Relaxed structures from a DFT study of S substituting for Al at the Σ3 (112)[1-10] symmetric tilt grain boundary in CsCl-type RuAl

They can include metastable forms and reference structures, such as a clean host or a free molecule. Learned potentials proposed many of the starting structures, and made any amorphous part.

A periodic cell (Al87Ru88S), relaxed in r2SCAN with the first 24 atoms held:
176
Lattice="8.4373 5.1668 0 -8.4373 5.1668 0 0 0 27.0687" pbc="T T T"
Al 1.055 0.953 0
Ru -3.164 3.517 0
Ru 1.055 3.517 0
Ru 5.273 3.517 0
Al -3.164 6.119 0
Al 1.055 6.119 0
Al 5.273 6.119 0
Ru 1.055 8.684 0
Ru -5.273 5.135 1.256
Ru -1.054 5.135 1.256
Ru 3.164 5.135 1.256
Ru 7.382 5.135 1.256
Al -1.054 2.572 1.362
Al 3.164 2.572 1.362
Al -1.055 7.739 1.362
Al 3.164 7.739 1.362
Al -1.054 2.572 25.707
Al 3.164 2.572 25.707
Al -1.055 7.739 25.707
Al 3.164 7.739 25.707
Ru -5.273 5.135 25.813
Ru -1.054 5.135 25.813
Ru 3.164 5.135 25.813
Ru 7.382 5.135 25.813
Ru 1.053 1.675 2.457
Al -3.165 4.262 2.517
Al 1.053 4.263 2.517
Al 5.272 4.263 2.518
Ru -3.166 6.841 2.454
Ru 1.053 6.842 2.457
Ru 5.272 6.841 2.456
Al 1.054 9.43 2.517
Al -1.058 0.87 3.748
Ru -5.274 3.446 3.738
Ru -1.057 3.446 3.739
Ru 3.161 3.447 3.738
Al -5.276 6.036 3.746
Al -1.056 6.036 3.746
Al 3.163 6.037 3.747
Ru -1.055 8.614 3.738
Al -3.165 2.559 4.927
Al 1.052 2.562 4.924
Ru -3.164 5.15 4.931
Ru -7.384 5.153 4.929
Ru 1.055 5.153 4.93
Ru 5.272 5.151 4.932
Al -3.165 7.725 4.911
Al 1.055 7.729 4.923
Ru -1.055 1.724 6.173
Al -5.275 4.307 6.166
Al -1.054 4.308 6.167
Al 3.162 4.312 6.172
Ru -5.273 6.894 6.168
Ru -1.056 6.894 6.168
Ru 3.162 6.891 6.173
Al -1.054 9.479 6.172
Al 1.06 0.838 7.363
Ru -3.164 3.42 7.373
Ru 1.057 3.421 7.372
Ru 5.273 3.407 7.352
Al -3.164 5.999 7.362
Al 1.049 6.004 7.364
Al 5.273 6.002 7.369
Ru 1.053 8.588 7.372
Al -1.057 2.586 8.616
Al 3.167 2.585 8.619
Ru -5.267 5.162 8.592
Ru -1.061 5.162 8.591
Ru 3.148 5.16 8.61
Ru 7.398 5.16 8.61
Al -1.057 7.752 8.619
Al 3.167 7.753 8.616
Al 5.274 4.346 9.687
Ru 1.052 1.71 9.798
Al -3.163 4.296 9.8
Al 1.069 4.273 9.803
Ru 1.058 6.876 9.798
Ru 5.274 6.882 9.813
Al 1.042 9.44 9.803
Ru -3.164 6.908 9.853
Al -1.058 0.867 11.03
Al -5.346 5.985 10.982
Al -0.98 5.984 10.982
Al 3.169 6.035 11.03
Ru -5.267 3.459 11.084
Ru -1.059 3.459 11.083
Ru 3.289 3.425 11.154
Ru -1.179 8.592 11.155
S -3.163 7.659 12.053
Al -3.164 2.564 12.195
Al 1.066 2.581 12.169
Ru -3.163 5.3 12.222
Al 1.044 7.748 12.169
Ru 5.273 5.105 12.258
Ru -7.397 5.173 12.263
Ru 1.069 5.173 12.263
Ru -1.063 1.685 13.538
Al -5.24 4.258 13.521
Al -1.089 4.258 13.521
Ru -5.24 6.848 13.511
Ru -1.089 6.847 13.512
Ru 3.169 6.852 13.539
Al 3.091 4.29 13.599
Al -0.983 9.456 13.599
Ru -7.341 5.238 14.816
Ru -3.166 5.24 14.815
Ru 1.01 5.238 14.816
Ru 5.272 5.228 14.771
Al -3.164 2.628 14.901
Al 1.061 2.623 14.886
Al -3.163 7.811 14.896
Al 1.05 7.79 14.887
Al -1.044 0.916 16.049
Ru -5.277 3.509 15.987
Ru -1.049 3.508 15.986
Ru 3.165 3.504 15.995
Al -5.262 6.094 16.05
Al 3.152 6.083 16.049
Ru -1.054 8.671 15.995
Al -1.068 6.094 16.051
Ru 1.057 1.739 17.275
Al -3.162 4.315 17.274
Al 1.06 4.316 17.278
Al 5.275 4.319 17.271
Ru -3.165 6.91 17.28
Ru 1.051 6.906 17.276
Ru 5.273 6.9 17.267
Al 1.052 9.483 17.278
Al -1.057 2.616 18.452
Al 3.162 2.617 18.46
Ru -5.272 5.192 18.466
Ru -1.054 5.192 18.466
Ru 3.164 5.193 18.465
Ru 7.384 5.193 18.465
Al -1.055 7.784 18.46
Al 3.165 7.783 18.452
Al 1.056 0.862 19.706
Ru -3.165 3.447 19.699
Ru 1.051 3.447 19.702
Ru 5.272 3.449 19.701
Al -3.164 6.029 19.706
Al 1.055 6.029 19.706
Al 5.274 6.031 19.703
Ru 1.055 8.614 19.702
Ru -1.055 1.75 20.899
Al -5.274 4.334 20.899
Al -1.058 4.334 20.899
Al 3.161 4.334 20.899
Ru -5.273 6.916 20.901
Ru -1.055 6.916 20.902
Ru 3.164 6.917 20.899
Al -1.056 9.501 20.899
Al -3.164 2.579 22.146
Al 1.054 2.578 22.148
Ru -7.384 5.169 22.138
Ru -3.166 5.169 22.139
Ru 1.052 5.169 22.139
Ru 5.271 5.169 22.138
Al -3.164 7.745 22.147
Al 1.054 7.745 22.148
Al -1.057 0.881 23.323
Ru -5.274 3.457 23.332
Ru -1.055 3.457 23.331
Ru 3.163 3.458 23.332
Al -5.276 6.047 23.324
Al -1.057 6.047 23.324
Al 3.161 6.047 23.323
Ru -1.055 8.625 23.332
Ru 1.053 1.681 24.614
Al -3.164 4.27 24.552
Al 1.054 4.27 24.552
Al 5.273 4.27 24.552
Ru -3.166 6.848 24.614
Ru 1.053 6.848 24.614
Ru 5.272 6.848 24.614
Al 1.054 9.437 24.552

A periodic cell (Al87Ru88S), relaxed in r2SCAN with the first 24 atoms held:
176
Lattice="8.4373 5.1668 0 -8.4373 5.1668 0 0 0 27.0687" pbc="T T T"
Al 1.055 0.953 0
Ru -3.164 3.517 0
Ru 1.055 3.517 0
Ru 5.273 3.517 0
Al -3.164 6.119 0
Al 1.055 6.119 0
Al 5.273 6.119 0
Ru 1.055 8.684 0
Ru -5.273 5.135 1.256
Ru -1.054 5.135 1.256
Ru 3.164 5.135 1.256
Ru 7.382 5.135 1.256
Al -1.054 2.572 1.362
Al 3.164 2.572 1.362
Al -1.055 7.739 1.362
Al 3.164 7.739 1.362
Al -1.054 2.572 25.707
Al 3.164 2.572 25.707
Al -1.055 7.739 25.707
Al 3.164 7.739 25.707
Ru -5.273 5.135 25.813
Ru -1.054 5.135 25.813
Ru 3.164 5.135 25.813
Ru 7.382 5.135 25.813
Ru 1.053 1.683 2.457
Al -3.165 4.273 2.52
Al 1.053 4.273 2.52
Al 5.274 4.272 2.518
Ru -3.166 6.85 2.456
Ru 1.053 6.85 2.455
Ru 5.272 6.85 2.456
Al 1.051 9.438 2.517
Al -1.057 0.88 3.747
Ru -5.276 3.461 3.735
Ru -1.056 3.459 3.742
Ru 3.164 3.46 3.736
Al -5.274 6.049 3.748
Al -1.057 6.046 3.741
Al 3.161 6.05 3.748
Ru -1.056 8.624 3.739
Al -3.167 2.58 4.918
Al 1.055 2.579 4.92
Ru -7.383 5.171 4.931
Ru -3.162 5.174 4.936
Ru 1.05 5.174 4.936
Ru 5.271 5.171 4.931
Al -3.164 7.747 4.923
Al 1.053 7.747 4.923
Ru -1.056 1.753 6.169
Al -5.268 4.34 6.165
Al -1.056 4.339 6.188
Al 3.157 4.34 6.166
Ru -5.272 6.921 6.172
Ru -1.056 6.904 6.167
Ru 3.161 6.92 6.172
Al -1.056 9.501 6.17
Al 1.048 0.872 7.362
Ru -3.158 3.455 7.36
Ru 1.047 3.455 7.36
Ru 5.257 3.454 7.368
Al -3.157 6.036 7.382
Al 1.047 6.036 7.381
Al 5.278 6.037 7.362
Ru 1.07 8.621 7.368
Al -1.055 7.85 8.514
Al -1.054 2.627 8.611
Al 3.176 2.615 8.617
Ru -5.282 5.206 8.599
Ru 3.172 5.206 8.599
Ru 7.382 5.202 8.617
Al 3.152 7.782 8.618
Ru -1.055 5.234 8.734
Al -3.238 4.262 9.742
Al 1.13 4.261 9.742
Ru 1.053 1.728 9.804
Al 5.283 4.313 9.8
Ru -3.095 6.898 9.837
Ru 0.985 6.898 9.837
Ru 5.275 6.895 9.805
Al 1.045 9.479 9.8
Al -1.054 0.91 11.014
Al -5.243 6.087 11.012
S -1.053 6.109 10.96
Al 3.135 6.088 11.012
Ru -5.266 3.513 11.072
Ru 3.157 3.514 11.072
Ru -1.054 3.554 11.061
Ru -1.054 8.526 11.087
Al -3.157 2.657 12.178
Al 1.048 2.657 12.178
Ru -2.987 5.299 12.155
Ru 0.878 5.299 12.156
Al -3.241 7.881 12.247
Al 1.132 7.882 12.246
Ru -7.38 5.253 12.264
Ru 5.27 5.252 12.265
Ru -1.056 1.649 13.517
Al -5.208 4.256 13.513
Al 3.096 4.256 13.513
Ru -5.266 6.833 13.512
Ru -1.055 6.821 13.506
Ru 3.153 6.833 13.513
Al -1.057 9.393 13.515
Al -1.055 4.172 13.613
Ru -7.375 5.155 14.793
Ru -3.15 5.176 14.769
Ru 1.038 5.176 14.77
Ru 5.26 5.155 14.794
Al -3.169 2.561 14.893
Al 1.06 2.561 14.893
Al -3.168 7.722 14.919
Al 1.06 7.723 14.919
Al -1.055 0.867 16.031
Ru -1.054 3.447 16.014
Ru -5.276 3.471 15.981
Ru 3.169 3.471 15.981
Al -5.264 6.045 16.031
Al -1.055 6.038 16.028
Al 3.153 6.045 16.032
Ru -1.054 8.628 15.979
Ru 1.057 1.688 17.265
Al -3.166 4.273 17.256
Al 1.059 4.273 17.256
Al 5.276 4.265 17.28
Ru -3.161 6.854 17.275
Ru 1.05 6.854 17.275
Ru 5.27 6.855 17.265
Al 1.055 9.432 17.279
Al 3.164 2.579 18.445
Al 3.162 7.746 18.445
Al -1.056 2.572 18.458
Ru -5.271 5.155 18.458
Ru -1.054 5.153 18.458
Ru 3.163 5.155 18.458
Ru 7.383 5.153 18.457
Al -1.056 7.746 18.451
Al 1.055 0.829 19.7
Ru -3.166 3.414 19.691
Ru 1.054 3.414 19.691
Ru 5.271 3.413 19.7
Al -3.163 5.994 19.704
Al 1.054 5.994 19.704
Al 5.273 5.996 19.7
Ru 1.054 8.58 19.7
Ru -1.055 1.722 20.898
Al -5.274 4.309 20.894
Al -1.056 4.306 20.893
Al 3.161 4.308 20.894
Ru -5.273 6.89 20.895
Ru -1.055 6.89 20.898
Ru 3.163 6.891 20.895
Al -1.056 9.475 20.894
Al -3.165 2.559 22.142
Al 1.054 2.559 22.142
Ru -7.384 5.149 22.136
Ru -3.166 5.148 22.135
Ru 1.053 5.148 22.135
Ru 5.271 5.149 22.135
Al -3.165 7.724 22.147
Al 1.054 7.724 22.147
Al -1.058 0.866 23.323
Ru -5.274 3.444 23.328
Ru -1.056 3.444 23.328
Ru 3.162 3.444 23.329
Al -5.276 6.033 23.32
Al -1.057 6.033 23.322
Al 3.161 6.033 23.321
Ru -1.056 8.611 23.329
Ru 1.053 1.673 24.612
Al -3.164 4.261 24.551
Al 1.054 4.261 24.55
Al 5.272 4.261 24.55
Ru -3.166 6.839 24.613
Ru 1.053 6.839 24.613
Ru 5.271 6.84 24.612
Al 1.054 9.428 24.551

A periodic cell (Al87Ru88S), relaxed in r2SCAN with the first 24 atoms held:
176
Lattice="8.4373 5.1668 0 -8.4373 5.1668 0 0 0 27.0687" pbc="T T T"
Al 1.055 0.953 0
Ru -3.164 3.517 0
Ru 1.055 3.517 0
Ru 5.273 3.517 0
Al -3.164 6.119 0
Al 1.055 6.119 0
Al 5.273 6.119 0
Ru 1.055 8.684 0
Ru -5.273 5.135 1.256
Ru -1.054 5.135 1.256
Ru 3.164 5.135 1.256
Ru 7.382 5.135 1.256
Al -1.054 2.572 1.362
Al 3.164 2.572 1.362
Al -1.055 7.739 1.362
Al 3.164 7.739 1.362
Al -1.054 2.572 25.707
Al 3.164 2.572 25.707
Al -1.055 7.739 25.707
Al 3.164 7.739 25.707
Ru -5.273 5.135 25.813
Ru -1.054 5.135 25.813
Ru 3.164 5.135 25.813
Ru 7.382 5.135 25.813
Ru 1.053 1.679 2.456
Al -3.165 4.267 2.517
Al 1.054 4.268 2.517
Al 5.272 4.266 2.518
Ru -3.166 6.845 2.458
Ru 1.053 6.846 2.458
Ru 5.272 6.845 2.456
Al 1.053 9.433 2.518
Al -1.057 0.875 3.748
Ru -5.275 3.452 3.74
Ru -1.055 3.453 3.74
Ru 3.162 3.452 3.74
Al -5.277 6.041 3.746
Al -1.057 6.042 3.749
Al 3.162 6.041 3.746
Ru -1.056 8.618 3.74
Al -3.163 2.569 4.921
Al 1.051 2.569 4.921
Ru -7.384 5.16 4.931
Ru -3.166 5.161 4.932
Ru 1.055 5.161 4.933
Ru 5.273 5.16 4.932
Al -3.166 7.738 4.928
Al 1.053 7.738 4.928
Ru -1.056 1.736 6.172
Al -5.278 4.322 6.173
Al -1.056 4.322 6.173
Al 3.168 4.321 6.173
Ru -5.276 6.904 6.169
Ru -1.056 6.905 6.176
Ru 3.165 6.903 6.17
Al -1.055 9.488 6.173
Al 1.053 0.845 7.365
Ru -3.165 3.431 7.363
Ru 1.056 3.432 7.363
Ru 5.279 3.432 7.379
Al -3.166 6.015 7.366
Al 1.055 6.016 7.367
Al 5.275 6.011 7.365
Ru 1.049 8.6 7.379
Al -1.054 2.602 8.609
Al 3.17 2.602 8.61
Ru -5.272 5.177 8.605
Ru -1.055 5.184 8.609
Ru 3.163 5.177 8.605
Ru 7.383 5.16 8.615
Al -1.054 7.77 8.64
Al 3.159 7.769 8.61
Ru 1.063 1.718 9.789
Al -3.157 4.296 9.78
Al 1.048 4.296 9.78
Al 5.281 4.288 9.809
Ru -3.156 6.888 9.806
Ru 1.048 6.888 9.807
Ru 5.266 6.884 9.789
Al 1.049 9.455 9.809
Al -1.054 0.962 10.954
Al -5.285 6.063 11.021
Al -1.053 6.075 11.033
Al 3.177 6.064 11.02
Ru -5.253 3.496 11.069
Ru -1.054 3.503 11.088
Ru 3.145 3.496 11.069
Ru -1.053 8.687 11.307
Al -3.154 2.579 12.172
Al 1.044 2.579 12.172
Al -3.247 7.708 12.17
Al 1.139 7.708 12.171
Ru -7.417 5.186 12.253
Ru -3.174 5.176 12.277
Ru 1.065 5.175 12.278
Ru 5.308 5.186 12.252
Ru -1.056 1.602 13.536
Al -5.319 4.239 13.533
Al 3.208 4.239 13.534
Al -1.056 4.273 13.533
Ru -5.311 6.828 13.533
Ru 3.2 6.827 13.533
Ru -1.056 6.862 13.534
S -1.061 9.628 13.526
Ru -7.416 5.189 14.816
Ru -3.176 5.179 14.789
Ru 1.063 5.178 14.789
Ru 5.303 5.19 14.82
Al -3.154 2.583 14.894
Al 1.045 2.583 14.893
Al -3.248 7.71 14.894
Al 1.139 7.71 14.894
Ru -1.054 8.692 15.751
Ru -5.254 3.496 15.997
Ru -1.054 3.504 15.977
Ru 3.145 3.496 15.998
Al -5.286 6.064 16.046
Al -1.055 6.077 16.034
Al 3.175 6.064 16.047
Al -1.055 0.963 16.113
Ru 1.062 1.719 17.278
Al -3.156 4.297 17.286
Al 1.048 4.298 17.286
Al 5.281 4.289 17.259
Ru -3.157 6.889 17.259
Ru 1.046 6.89 17.259
Ru 5.264 6.886 17.277
Al 1.049 9.456 17.259
Al -1.056 7.771 18.426
Al -1.056 2.603 18.458
Al 3.169 2.602 18.457
Ru -5.272 5.178 18.461
Ru -1.055 5.185 18.458
Ru 3.163 5.177 18.462
Ru 7.383 5.161 18.452
Al 3.157 7.769 18.457
Al 1.053 0.844 19.702
Ru -3.166 3.431 19.704
Ru 1.054 3.431 19.703
Ru 5.278 3.433 19.688
Al -3.165 6.015 19.701
Al 1.056 6.016 19.7
Al 5.275 6.011 19.702
Ru 1.047 8.599 19.688
Ru -1.055 1.735 20.895
Al -5.28 4.321 20.894
Al -1.057 4.322 20.894
Al 3.167 4.321 20.894
Ru -5.275 6.903 20.899
Ru -1.055 6.905 20.892
Ru 3.165 6.903 20.898
Al -1.056 9.488 20.895
Al -3.163 2.567 22.147
Al 1.052 2.568 22.147
Ru -7.385 5.159 22.137
Ru -3.167 5.16 22.136
Ru 1.054 5.16 22.135
Ru 5.272 5.158 22.136
Al -3.165 7.736 22.14
Al 1.054 7.737 22.14
Al -1.058 0.874 23.32
Ru -5.274 3.451 23.329
Ru -1.056 3.451 23.329
Ru 3.163 3.451 23.329
Al -5.277 6.04 23.323
Al -1.058 6.04 23.319
Al 3.162 6.04 23.322
Ru -1.056 8.617 23.328
Ru 1.052 1.677 24.613
Al -3.165 4.266 24.551
Al 1.054 4.266 24.551
Al 5.272 4.265 24.55
Ru -3.165 6.844 24.612
Ru 1.052 6.844 24.612
Ru 5.272 6.843 24.613
Al 1.054 9.432 24.55

A slab (Al87Ru88S, net moment 6.7 μB), relaxed in r2SCAN with the first 24 atoms held:
176
Lattice="8.4373 5.1668 0 -8.4373 5.1668 0 0 0 38.54" pbc="T T F"
Al -1.054 2.571 17.3
Al 3.165 2.571 17.3
Al -1.054 7.738 17.3
Al 3.165 7.738 17.3
Ru -5.272 5.135 17.399
Ru -1.054 5.135 17.399
Ru 3.165 5.136 17.399
Ru 7.383 5.135 17.399
Al 1.055 0.956 18.665
Ru -3.163 3.521 18.657
Ru 1.055 3.522 18.657
Ru 5.274 3.521 18.657
Al -3.163 6.123 18.665
Al 1.055 6.123 18.665
Al 5.274 6.123 18.665
Ru 1.055 8.688 18.657
Ru -5.272 5.139 19.915
Ru -1.054 5.139 19.915
Ru 3.165 5.139 19.915
Ru 7.383 5.139 19.915
Al -1.054 2.576 20.02
Al 3.165 2.576 20.02
Al -1.054 7.743 20.02
Al 3.165 7.743 20.02
Al 1.069 2.512 6.525
Ru -7.302 5.095 6.499
Ru -3.163 5.104 6.523
Ru 0.98 5.096 6.497
Al -3.164 7.7 6.525
Al 1.04 7.678 6.524
S -3.164 2.706 6.566
Ru 5.274 5.233 6.577
Ru -5.224 3.449 7.527
Ru -1.104 3.447 7.528
Ru -1.071 8.683 7.549
Ru 3.18 3.515 7.55
Al -5.239 6.059 7.644
Al -1.085 6.057 7.643
Al -0.903 0.86 7.684
Al 3.015 6.028 7.684
Ru 5.274 6.885 8.694
Ru 1.095 1.742 8.889
Al 1.052 4.31 8.873
Al 5.275 4.284 8.904
Al -3.163 4.35 8.927
Ru -3.163 6.896 8.881
Ru 1.016 6.908 8.888
Al 1.059 9.476 8.874
Al -1.06 2.593 10.011
Al 3.18 2.611 10.038
Al -1.068 7.779 10.038
Al 3.172 7.76 10.011
Ru -5.277 5.171 10.069
Ru -1.049 5.171 10.069
Ru 3.174 5.18 10.073
Ru 7.373 5.181 10.073
Al 1.051 0.85 11.299
Ru -3.164 3.424 11.27
Ru 1.051 3.436 11.281
Ru 5.274 3.444 11.299
Al -3.163 6.018 11.304
Al 1.061 6.017 11.3
Al 5.274 6.032 11.27
Ru 1.059 8.602 11.281
Ru -1.056 1.729 12.474
Al -5.27 4.31 12.496
Al -1.057 4.31 12.496
Al 3.157 4.311 12.499
Ru -5.275 6.892 12.481
Ru -1.052 6.892 12.482
Ru 3.168 6.896 12.474
Al -1.048 9.479 12.498
Al -3.163 2.568 13.731
Al 1.055 2.568 13.732
Ru -7.381 5.157 13.73
Ru -3.164 5.155 13.728
Ru 1.052 5.157 13.73
Ru 5.273 5.159 13.721
Al -3.164 7.731 13.735
Al 1.057 7.734 13.731
Al -1.057 0.874 14.906
Ru -5.273 3.447 14.922
Ru -1.054 3.448 14.922
Ru 3.164 3.449 14.922
Al -5.273 6.04 14.91
Al -1.058 6.04 14.91
Al 3.163 6.04 14.906
Ru -1.054 8.615 14.921
Al -3.165 4.266 16.14
Al 1.055 4.266 16.141
Al 5.273 4.267 16.137
Al 1.054 9.432 16.141
Ru 1.053 1.68 16.205
Ru -3.165 6.846 16.205
Ru 1.054 6.846 16.205
Ru 5.272 6.846 16.204
Ru 1.054 1.69 21.119
Ru -3.165 6.856 21.119
Ru 1.054 6.856 21.119
Ru 5.273 6.856 21.119
Al -3.164 4.277 21.177
Al 1.054 4.277 21.177
Al 5.273 4.277 21.177
Al 1.055 9.444 21.177
Al -1.056 0.877 22.4
Ru -5.273 3.458 22.395
Ru -1.055 3.458 22.395
Ru 3.164 3.458 22.395
Al -5.275 6.044 22.4
Al -1.056 6.044 22.4
Al 3.163 6.044 22.4
Ru -1.055 8.624 22.395
Al -3.164 2.584 23.592
Al 1.055 2.584 23.592
Ru -7.383 5.172 23.595
Ru -3.164 5.172 23.595
Ru 1.054 5.172 23.595
Ru 5.273 5.172 23.595
Al -3.163 7.751 23.592
Al 1.055 7.751 23.592
Ru -1.054 1.735 24.824
Al -5.273 4.319 24.824
Al -1.054 4.318 24.824
Al 3.164 4.319 24.824
Ru -5.272 6.902 24.823
Ru -1.054 6.902 24.824
Ru 3.165 6.902 24.824
Al -1.054 9.485 24.824
Al 1.056 0.861 26.032
Ru -3.163 3.444 26.049
Ru 1.056 3.444 26.049
Ru 5.274 3.444 26.049
Al -3.163 6.028 26.032
Al 1.056 6.028 26.032
Al 5.275 6.028 26.032
Ru 1.056 8.611 26.049
Al -1.053 2.589 27.25
Al 3.165 2.589 27.25
Ru -5.272 5.167 27.255
Ru -1.053 5.167 27.255
Ru 3.165 5.167 27.255
Ru 7.384 5.167 27.255
Al -1.053 7.756 27.25
Al 3.165 7.756 27.25
Ru 1.056 1.743 28.466
Al -3.162 4.339 28.51
Al 1.057 4.339 28.51
Al 5.275 4.339 28.51
Ru -3.163 6.91 28.466
Ru 1.056 6.91 28.466
Ru 5.274 6.91 28.466
Al 1.057 9.506 28.51
Al -1.054 0.86 29.638
Al -5.272 6.027 29.638
Al -1.054 6.026 29.638
Al 3.165 6.027 29.638
Ru -5.272 3.454 29.677
Ru -1.053 3.454 29.677
Ru 3.165 3.454 29.677
Ru -1.053 8.62 29.677
Al -3.163 2.676 30.885
Al 1.057 2.676 30.885
Al -3.162 7.843 30.885
Al 1.057 7.843 30.885
Ru -7.383 5.277 31.016
Ru -3.164 5.277 31.016
Ru 1.054 5.277 31.016
Ru 5.273 5.277 31.016
Ru -1.053 1.644 32.009
Al -5.274 4.206 32.041
Al -1.056 4.206 32.041
Al 3.163 4.206 32.041
Ru -5.272 6.811 32.009
Ru -1.053 6.811 32.009
Ru 3.166 6.811 32.01
Al -1.056 9.373 32.041

A slab (Al87Ru88S, net moment 8.5 μB), relaxed in r2SCAN with the first 24 atoms held:
176
Lattice="8.4373 5.1668 0 -8.4373 5.1668 0 0 0 38.54" pbc="T T F"
Al -1.054 2.571 17.3
Al 3.165 2.571 17.3
Al -1.054 7.738 17.3
Al 3.165 7.738 17.3
Ru -5.272 5.135 17.399
Ru -1.054 5.135 17.399
Ru 3.165 5.136 17.399
Ru 7.383 5.135 17.399
Al 1.055 0.956 18.665
Ru -3.163 3.521 18.657
Ru 1.055 3.522 18.657
Ru 5.274 3.521 18.657
Al -3.163 6.123 18.665
Al 1.055 6.123 18.665
Al 5.274 6.123 18.665
Ru 1.055 8.688 18.657
Ru -5.272 5.139 19.915
Ru -1.054 5.139 19.915
Ru 3.165 5.139 19.915
Ru 7.383 5.139 19.915
Al -1.054 2.576 20.02
Al 3.165 2.576 20.02
Al -1.054 7.743 20.02
Al 3.165 7.743 20.02
Al 1.09 2.515 6.512
Ru -7.342 5.099 6.532
Ru 1.024 5.101 6.53
Al -3.162 7.51 6.486
Al 1.02 7.68 6.512
Ru -3.163 4.92 6.641
Ru 5.275 5.016 6.644
Ru -5.252 3.598 7.545
Ru -1.076 3.593 7.546
Ru 3.224 3.563 7.514
Ru -1.111 8.73 7.515
Al -0.966 0.981 7.633
Al 3.081 6.151 7.634
Al -5.268 6.137 7.663
Al -1.053 6.134 7.66
Ru 5.276 6.871 8.645
Ru 1.079 1.746 8.879
Al 1.066 4.308 8.894
Ru -3.161 6.86 8.872
Ru 1.035 6.913 8.88
Al 1.046 9.475 8.896
Al -3.162 4.28 8.984
Al 5.276 4.258 8.99
Al -1.063 2.605 10.022
Al 3.179 2.621 10.036
Ru 3.166 5.196 10.049
Al -1.065 7.788 10.036
Al 3.178 7.771 10.021
Ru -5.283 5.182 10.065
Ru -1.041 5.183 10.065
Ru 7.384 5.197 10.05
Al 5.275 6.032 11.236
Al 1.051 0.855 11.303
Ru -3.162 3.416 11.299
Ru 1.057 3.437 11.281
Ru 5.275 3.429 11.316
Al -3.162 6.009 11.305
Al 1.065 6.021 11.303
Ru 1.055 8.603 11.282
Ru -1.061 1.729 12.474
Al -5.277 4.314 12.492
Al -1.049 4.313 12.493
Al 3.158 4.319 12.486
Ru -5.272 6.894 12.48
Ru -1.052 6.893 12.479
Ru 3.175 6.896 12.474
Al -1.047 9.486 12.487
Al -3.162 2.562 13.744
Al 1.054 2.566 13.731
Ru -3.164 5.15 13.727
Ru -7.383 5.156 13.732
Ru 1.056 5.157 13.733
Ru 5.273 5.158 13.714
Al -3.162 7.725 13.747
Al 1.059 7.732 13.731
Al -1.059 0.874 14.907
Ru -5.274 3.449 14.922
Ru -1.052 3.449 14.923
Ru 3.164 3.451 14.92
Al -5.273 6.041 14.909
Al -1.057 6.041 14.909
Al 3.166 6.041 14.907
Ru -1.052 8.618 14.92
Al -3.164 4.266 16.141
Al 1.056 4.266 16.142
Al 5.273 4.268 16.134
Al 1.055 9.433 16.143
Ru 1.054 1.68 16.204
Ru -3.165 6.846 16.206
Ru 1.053 6.847 16.204
Ru 5.273 6.846 16.206
Ru 1.053 1.689 21.119
Ru -3.164 6.855 21.118
Ru 1.054 6.856 21.119
Ru 5.272 6.855 21.118
Al -3.164 4.275 21.176
Al 1.055 4.276 21.177
Al 5.273 4.276 21.178
Al 1.054 9.443 21.177
Al -1.057 0.875 22.401
Ru -5.274 3.455 22.393
Ru -1.055 3.455 22.394
Ru 3.163 3.457 22.398
Al -5.275 6.043 22.4
Al -1.056 6.043 22.401
Al 3.164 6.042 22.401
Ru -1.054 8.624 22.397
Al -3.164 2.58 23.59
Al 1.053 2.583 23.592
Ru -7.384 5.17 23.595
Ru -3.165 5.168 23.591
Ru 1.056 5.17 23.595
Ru 5.273 5.169 23.598
Al -3.164 7.746 23.588
Al 1.056 7.749 23.593
Ru -1.056 1.733 24.825
Al -5.272 4.316 24.818
Al -1.057 4.316 24.818
Al 3.162 4.32 24.833
Ru -5.275 6.902 24.823
Ru -1.052 6.902 24.824
Ru 3.167 6.899 24.825
Al -1.052 9.486 24.833
Al 1.051 0.861 26.032
Ru -3.163 3.437 26.044
Ru 1.049 3.443 26.05
Ru 5.274 3.437 26.041
Al -3.164 6.019 26.02
Al 1.06 6.029 26.033
Al 5.274 6.021 26.039
Ru 1.061 8.61 26.049
Al 3.155 2.59 27.248
Ru -5.274 5.165 27.242
Ru -1.052 5.165 27.241
Al -1.043 7.757 27.249
Al -1.063 2.586 27.255
Ru 3.16 5.171 27.272
Ru 7.388 5.171 27.271
Al 3.175 7.752 27.254
Ru -3.163 6.907 28.444
Ru 1.042 1.741 28.468
Al -3.162 4.333 28.492
Al 1.049 4.337 28.516
Al 5.275 4.322 28.482
Ru 1.07 6.908 28.468
Ru 5.274 6.887 28.487
Al 1.062 9.503 28.516
Al -5.27 6.033 29.606
Al -1.056 6.032 29.607
Al -1.056 0.857 29.696
Ru -5.258 3.457 29.675
Ru -1.069 3.457 29.676
Ru 3.161 3.452 29.672
Al 3.167 6.023 29.697
Ru -1.052 8.619 29.673
Al -3.164 2.694 30.859
Al 1.028 2.676 30.89
Al -3.163 7.835 30.868
Al 1.084 7.843 30.89
Ru -7.327 5.284 31.014
Ru -3.165 5.314 30.999
Ru 0.999 5.284 31.014
Ru 5.274 5.172 31.076
Al 3.066 4.207 32.018
Ru -5.272 6.797 31.983
Ru -1.054 6.798 31.983
Al -0.955 9.374 32.018
Ru -1.096 1.669 32.093
Al -5.222 4.199 32.053
Al -1.107 4.201 32.054
Ru 3.206 6.834 32.095
S 5.275 6.541 32.979
